Relaxed structures: amorphous Co38B27Fe21Si14

A learned potential made each cell by melting and quenching, and DFT then relaxed it at 0 K.

A cell of the glass, with its volume free (B27Co37Fe21Si14), relaxed in r2SCAN:
99
Lattice="9.8387 0 0 0 9.8387 0 0 0 9.8387" pbc="T T T"
B 1.597 1.655 0.307
Co 4.94 4.212 0.319
Fe 7.6 5.39 0.397
B 8.871 8.78 0.398
Si 7.511 0.733 0.462
Si 5.072 6.547 0.535
B 9.199 3.907 0.623
B 1.427 6.993 0.579
Co 7.34 2.969 0.744
Co 2.699 5.476 0.768
Co 1.213 3.477 1.239
Si 5.557 8.976 1.19
B 9.541 0.284 1.34
B 8.456 7.201 1.288
Fe 3.191 8.017 1.261
Fe 3.409 2.398 1.363
Co 0.109 5.735 1.455
B 5.523 2.825 1.616
B 0.536 1.709 1.828
Co 2.076 0.334 1.897
Co 0.406 8.164 1.872
Co 7.888 9.008 2.139
Co 5.982 1.073 2.238
Co 6.36 4.601 2.239
Co 6.565 7.032 2.191
B 2.805 4.221 2.394
Co 4.283 5.76 2.547
B 8.21 5.863 2.464
Co 8.982 3.967 2.76
B 1.151 4.672 2.89
Co 2.049 6.649 2.852
Co 9.813 0.328 3.329
Si 3.808 0.959 3.265
Fe 4.472 3.311 3.283
B 2.892 8.738 3.311
Co 5.041 8.773 3.402
Co 1.729 2.342 3.461
Fe 7.08 2.811 3.566
B 9.196 8.165 3.688
B 1.874 0.282 3.946
Si 7.478 0.442 3.883
B 5.614 6.84 3.886
Co 7.198 5.491 4.106
Co 9.738 6.011 4.08
Si 9.306 2.188 4.389
B 0.625 4.023 4.418
Fe 2.619 4.712 4.434
B 4.855 5.293 4.372
Co 1.214 8.286 4.496
Fe 3.648 7.102 4.587
Fe 7.339 7.983 4.582
Co 5.496 1.215 4.788
Co 3.375 9.603 5.25
Co 5.83 3.796 5.258
B 9.083 9.123 5.276
Co 8.684 4.118 5.394
B 9.344 7.421 5.486
B 8.16 6.151 5.646
Co 0.675 0.647 5.691
Fe 3.679 2.689 5.656
Si 5.454 8.774 5.79
B 4.121 5.015 5.943
Fe 5.927 6.315 5.946
Fe 1.254 2.895 6
Si 1.82 6.729 5.992
Fe 7.504 0.388 6.196
B 6.099 2.168 6.417
B 2.552 1.159 6.47
Si 7.093 4.208 6.98
Co 2.357 4.739 6.954
Fe 9.735 5.737 6.987
Co 3.993 6.962 7.064
Co 7.818 7.548 7.133
Co 0.434 8.357 7.058
Si 9.193 1.897 7.232
Fe 4.57 0.983 7.287
Si 2.708 9.094 7.441
Fe 4.889 3.455 7.68
B 5.806 7.662 7.675
B 0.888 3.318 7.949
Co 1.407 1.204 8.066
Co 7.116 1.97 8.149
Si 6.415 9.613 8.197
B 8.165 5.95 8.323
Co 8.732 3.888 8.428
Fe 6.081 5.775 8.355
Co 8.728 9.639 8.414
Fe 2.074 7.07 8.454
Si 3.684 5.3 8.608
Co 2.788 3.054 8.912
B 6.525 3.746 8.969
Co 4.51 8.565 9.024
Fe 0.914 5.008 9.138
Co 9.485 7.155 9.244
Fe 7.072 7.865 9.597
Fe 1.112 9.152 9.565
Si 3.267 0.5 9.696
Co 5.2 1.683 9.653
Fe 9.46 1.91 9.751

A cell of the glass, with its volume free (B27Co39Fe21Si14), relaxed in r2SCAN:
101
Lattice="9.9125 0 0 0 9.9125 0 0 0 9.9125" pbc="T T T"
Si 9.253 4.978 0.007
Si 6.408 0.153 0.288
Fe 8.308 2.896 0.27
B 9.568 7.708 0.383
B 9.16 9.442 0.442
Co 5.301 8.217 0.731
Si 2.965 5.152 0.911
Fe 1.1 3.432 1.004
Co 3.185 7.364 1.027
Co 1.175 8.795 1.068
Co 7.053 5.81 1.231
Fe 0.877 6.212 1.248
Co 0.382 1.093 1.33
Si 4.263 2.047 1.346
Fe 3.301 9.737 1.549
Co 7.983 0.775 1.636
B 5.028 6.394 1.714
B 8.903 6.498 1.669
Fe 7.941 8.259 1.703
Fe 5.104 4.25 1.814
B 2.181 1.753 2.067
B 9.015 2.413 2.123
Si 6.714 2.662 2.088
Co 9.107 4.461 2.265
Co 5.557 0.427 2.367
Co 2.932 3.524 2.567
B 1.189 4.709 2.661
B 2.214 8.075 2.682
B 6.08 5.699 3.017
B 1.742 6.333 3.095
Co 0.197 7.769 3.16
Fe 6.049 7.826 3.164
B 7.329 9.618 3.238
Co 1.771 0.234 3.347
Co 3.849 6.067 3.317
Co 0.68 2.693 3.421
B 3.729 0.918 3.487
Co 8.116 6.336 3.56
B 8.608 3.088 3.695
Co 3.911 8.788 3.651
Fe 4.964 2.516 3.847
Co 7.315 1.567 3.932
Co 6.961 4.146 3.923
B 8.201 8.272 3.936
Co 9.249 0.122 4.038
B 3.838 4.148 4.215
Co 1.887 4.778 4.493
B 0.449 6.257 4.548
Si 5.559 0.316 4.643
Co 2.689 2.291 4.806
Co 9.351 4.567 4.817
Co 2.147 7.448 4.758
B 0.957 1.162 4.948
B 4.229 7.223 4.912
B 0.981 9.093 4.923
Co 6.027 6.213 5.002
B 5.428 4.278 5.207
Fe 8.989 2.193 5.536
B 0.942 3.221 5.52
Fe 9.435 7.751 5.562
Fe 3.018 9.89 5.633
B 4.175 3.244 5.796
Fe 3.816 5.438 5.832
Fe 6.206 2.446 5.902
Co 5.161 8.538 5.969
Si 7.477 4.662 6.194
Fe 7.311 0.368 6.448
Si 7.27 7.723 6.352
B 3.302 7.356 6.487
Si 9.576 9.839 6.528
Co 1.43 5.994 6.58
Co 1.307 1.547 6.899
Fe 2.42 3.787 7.014
Fe 1.577 8.552 7.026
Co 9.756 3.956 7.161
Co 3.785 1.861 7.264
B 4.487 9.844 7.315
Co 5.615 6.528 7.406
B 9.27 1.748 7.485
Fe 5.23 4.117 7.51
Co 7.632 2.866 7.822
Si 9.554 6.258 7.778
B 2.747 0.191 7.952
Si 3.303 5.852 8.13
Si 5.863 1.569 8.156
Co 6.172 9.009 8.185
Co 3.819 8.124 8.285
Co 8.758 8.274 8.298
Fe 7.511 5.282 8.46
Fe 0.627 0.066 8.818
Fe 8.194 0.752 8.897
Co 0.346 2.582 8.974
Co 1.424 4.855 8.958
Co 1.402 7.332 9.046
Fe 3.647 3.432 9.293
Co 4.363 0.432 9.358
Si 6.96 7.283 9.399
B 2.514 9.087 9.47
Si 6.164 3.89 9.713
Co 4.954 5.882 9.678
Co 2.299 1.474 9.8

A cell of the glass, with its volume free (B27Co37Fe21Si14), relaxed in r2SCAN:
99
Lattice="9.8183 0 0 0 9.8183 0 0 0 9.8183" pbc="T T T"
Fe 4.116 5.357 0.333
B 9.399 0.832 0.435
B 9.629 6.026 0.416
B 8.842 3.183 0.558
Fe 7.814 4.978 0.64
B 2.412 6.814 0.562
Co 1.413 0.229 0.722
Si 2.521 3.676 0.776
B 3.344 9.606 0.908
Si 6.343 8.64 1.019
B 5.904 4.434 1.18
B 7.899 0.644 1.461
Co 7.071 2.568 1.476
Co 0.43 4.455 1.547
Co 6.035 6.435 1.539
Co 4.029 7.755 1.459
B 2.012 8.259 1.514
Fe 8.299 7.219 1.637
Co 4.561 3.081 1.839
Fe 4.973 0.582 1.92
Fe 2.589 1.687 1.981
Co 9.673 2.004 2.136
Co 9.524 9.315 2.174
Fe 2.712 5.524 2.281
B 8.504 3.788 2.357
B 4.782 5.073 2.375
Fe 0.705 6.912 2.478
Co 2.947 9.482 2.95
B 7.893 1.454 3.046
Co 6.655 4.434 3.049
B 1.148 0.619 3.094
B 2.578 7.56 3.13
Co 7.186 9.457 3.134
Fe 2.117 3.368 3.398
B 0.146 3.782 3.436
Si 5.218 8.412 3.376
B 3.952 1.892 3.575
B 1.111 5.209 3.593
Co 6.022 2.093 3.696
Fe 8.84 5.535 3.723
Co 4.274 6.465 3.781
Co 6.835 6.843 3.757
Si 8.787 8.094 3.937
Co 4.433 3.985 4.14
Co 8.367 3.009 4.251
Co 9.424 0.818 4.362
B 2.782 4.98 4.471
Co 1.171 8.815 4.523
B 3.311 8.319 4.635
Co 4.642 0.261 4.693
B 5.838 5.367 4.708
Co 2.261 1.201 4.775
Co 2.018 6.65 4.94
Si 7.17 0.913 5.187
Si 0.631 2.742 5.244
B 5.481 6.982 5.343
Co 6.662 8.558 5.517
Fe 6.55 3.655 5.615
Si 4.5 2.351 5.707
Fe 9.391 6.842 5.758
Co 2.622 3.585 5.909
Si 8.79 4.546 5.996
Co 4.151 5.569 6.144
B 1.116 0.166 6.246
Fe 8.966 9.257 6.192
B 3.221 7.341 6.39
Co 3.168 9.27 6.433
Fe 6.956 5.969 6.451
B 5.238 9.503 6.569
Fe 8.673 1.988 6.735
Si 1.793 5.654 7.043
B 7.753 7.711 7.028
Co 1.183 8 7.144
Co 5.216 7.619 7.29
Si 2.078 1.79 7.353
Si 6.405 2.204 7.444
Co 0.557 3.77 7.432
Co 4.448 1.186 7.615
Fe 7.016 9.596 7.809
Fe 7.707 4.113 8.113
Si 5.403 5.356 8.116
Co 9.296 6.097 8.077
B 9.048 8.23 8.059
Fe 0.137 0.39 8.214
Fe 3.361 3.886 8.226
Co 3.215 7.04 8.445
Si 2.502 9.332 8.672
Fe 7.198 7.041 8.973
Co 7.956 1.744 9.18
Co 5.645 3.405 9.304
B 9.569 4.415 9.315
Co 1.58 5.347 9.344
Co 4.708 9.108 9.296
Fe 0.808 2.464 9.45
B 5.092 7.128 9.478
Co 3.432 1.689 9.631
Si 5.834 1.193 9.685
Fe 0.635 7.832 9.673
Co 8.299 9.074 9.81

A cell of the glass, with its volume free (B27Co39Fe21Si14), relaxed in r2SCAN:
101
Lattice="9.8731 0 0 0 9.8731 0 0 0 9.8731" pbc="T T T"
Co 6.333 3.947 0.236
Co 9.652 4.029 0.156
B 7.23 6.9 0.167
Si 0.935 8.217 0.275
Co 9.042 -0.001 0.377
B 0.731 2.123 0.405
B 1.799 3.556 0.639
B 4.046 5.953 0.803
Co 4.412 8.271 0.994
B 3.637 0.323 1.214
Fe 8.255 2.429 1.215
B 7.757 5.243 1.181
Fe 9.529 6.449 1.203
Co 5.037 2.212 1.354
Si 6.253 0.128 1.48
Co 1.454 0.412 1.48
B 4.839 4.445 1.634
Fe 5.973 6.235 1.611
Co 2.251 6.906 1.72
B 0.954 4.93 1.767
Co 7.863 8.074 1.764
B 2.815 8.823 2.142
Fe 2.823 4.34 2.211
Co 0.806 2.875 2.28
Si 9.184 0.283 2.558
Co 3.048 1.871 2.665
Fe 6.728 4.088 2.667
Co 9.033 4.545 2.67
B 7.701 6.124 2.816
Si 3.997 6.135 2.914
Si 5.886 7.957 3.147
Co 4.558 9.836 3.134
Co 0.893 8.581 3.18
Si 6.257 1.899 3.275
B 2.474 0.065 3.483
Co 8.569 2.214 3.518
Co 0.971 5.997 3.601
Fe 7.169 9.781 3.646
Fe 4.635 3.477 3.681
Si 8.659 7.792 3.836
B 2.447 3.262 3.993
Fe 1.052 1.491 4.091
Fe 5.8 5.814 4.209
Fe 3.012 7.838 4.253
Si 9.806 3.75 4.693
Co 3.169 5.132 4.808
Co 8.32 5.757 4.816
B 7.569 1.46 4.942
B 1.531 9.482 4.985
Co 9.26 0.028 5.083
Fe 7.235 3.576 5.14
Co 3.179 0.923 5.268
B 3.657 2.93 5.384
Co 6.793 7.91 5.364
Si 4.894 9.187 5.417
Fe 0.555 7.705 5.524
Fe 5.527 1.746 5.642
B 7.143 9.863 5.628
Co 0.91 5.376 5.929
Co 1.805 3.066 5.954
Si 5.066 4.403 6.001
B 6.518 6.071 6.012
B 2.447 6.676 5.98
Co 4.509 6.937 6.294
Si 0.165 1.708 6.484
Fe 2.672 8.687 6.626
Si 8.436 8.517 6.835
Fe 7.801 1.533 6.919
B 7.438 5.047 6.991
Co 9.091 3.8 7.148
Co 9.002 6.32 7.11
Fe 2.923 5.008 7.332
Co 6.284 9.627 7.337
Si 2.36 1.047 7.511
Co 3.915 2.727 7.451
Co 6.483 3.346 7.645
B 5.581 1.555 7.723
Co 0.387 9.588 7.669
Fe 6.696 7.087 7.801
B 0.749 5.032 7.877
Co 1.26 7.186 7.853
Co 5.286 5.307 8.173
Si 4.658 8.462 8.223
Co 1.552 3.234 8.438
B 8.155 9.849 8.483
Co 9.373 1.846 8.725
Fe 3.381 6.796 8.907
B 8.014 3.246 8.964
Co 7.889 5.319 9.015
B 9.784 6.054 9.025
B 5.072 2.591 9.143
Co 8.806 7.791 9.057
Co 2.605 9.262 9.106
Co 4.741 0.568 9.311
B 1.005 0.628 9.407
Fe 6.943 1.445 9.363
B 5.431 6.929 9.635
Co 6.652 8.785 9.582
Co 3.779 4.079 9.706
Fe 1.756 5.457 9.725
Fe 2.876 1.839 9.866
